Relaxed structures: Si0.5Ge0.375Sn0.125/Si0.4375Ge0.5625 on Ge(001)

Each layer is strained to the substrate's lattice, and an alloy is one quasirandom cell.

A superlattice of the two layers (Ge46Si43Sn7), relaxed in r2SCAN:
96
Lattice="7.9903 0 0 0 7.9903 0 0 0 33.3268" pbc="T T T"
Ge 7.898 0.047 0.601
Ge 4.08 0.046 0.681
Ge 0.002 3.962 0.665
Si 3.977 3.964 0.724
Si 6.019 0.146 2.05
Ge 5.977 3.864 2.054
Ge 1.99 3.991 2.135
Sn 1.964 7.981 2.165
Si 6.019 1.977 3.536
Sn 6.094 6.027 3.452
Si 1.872 5.885 3.588
Ge 1.983 2.086 3.668
Ge 4.058 2.007 5.005
Si 7.943 2.011 4.952
Si 0.07 5.976 5.051
Sn 3.913 5.991 5.059
Si 0.013 0.034 6.316
Si 7.953 3.963 6.312
Si 3.994 0.103 6.479
Si 4.04 3.9 6.47
Si 6.037 0.008 7.71
Si 1.963 0.053 7.706
Ge 1.958 3.946 7.701
Si 6.041 3.995 7.707
Ge 1.892 6.025 9.04
Si 6.104 5.98 8.989
Ge 1.954 1.97 9.136
Ge 6.037 2.022 9.093
Ge 3.994 2.038 10.508
Si 7.986 2.005 10.469
Sn 4.047 5.965 10.51
Si 7.938 5.988 10.451
Ge 7.89 0.027 11.783
Ge 0.004 3.967 11.833
Ge 4.105 0.111 11.963
Si 3.975 3.894 12.016
Si 6.055 0.151 13.295
Ge 6.014 3.844 13.279
Ge 1.957 3.971 13.366
Sn 1.946 7.98 13.371
Sn 6.104 6.013 14.672
Si 6.063 1.976 14.786
Si 1.86 5.884 14.8
Ge 1.951 2.067 14.903
Ge 4.057 2.003 16.192
Si 7.951 1.981 16.237
Si 0.072 5.989 16.28
Sn 3.909 5.97 16.257
Si 7.988 0.003 17.583
Ge 7.978 3.973 17.608
Ge 4.014 0.092 17.706
Ge 4.018 3.886 17.733
Ge 1.949 0.022 19.027
Si 6.052 7.975 18.985
Ge 1.968 3.964 19.06
Ge 6.033 3.997 19.083
Ge 6.037 1.936 20.423
Si 1.966 5.998 20.364
Si 6.033 6.039 20.36
Ge 1.964 1.983 20.49
Si 0.001 6.029 21.71
Ge 4.002 6.009 21.685
Si 4.014 1.976 21.756
Si 7.978 1.957 21.835
Ge 3.996 0.011 23.128
Ge 4.031 3.98 23.094
Ge 7.957 4.021 23.08
Si 0 7.96 23.115
Si 1.967 7.963 24.447
Si 6.024 7.959 24.449
Ge 1.987 4.02 24.475
Si 6.004 4.022 24.476
Ge 1.955 1.952 25.829
Ge 6.033 1.987 25.803
Si 1.988 6.035 25.798
Si 5.999 6.002 25.775
Ge 4 6.016 27.115
Ge 3.998 1.98 27.187
Si 7.983 1.96 27.222
Ge 7.98 6.035 27.156
Ge 0.005 3.988 28.519
Ge 3.982 4.025 28.526
Si 7.953 0.01 28.576
Ge 4.028 7.966 28.588
Ge 1.991 4.041 29.946
Ge 5.99 4.03 29.905
Ge 1.969 7.954 29.933
Si 6.015 7.969 29.953
Ge 2.006 2 31.298
Ge 5.974 2.007 31.289
Si 1.966 6.002 31.349
Si 6.019 5.997 31.281
Si 0 2.018 32.596
Si 7.958 5.987 32.644
Si 3.983 2.034 32.67
Ge 4.021 5.967 32.662
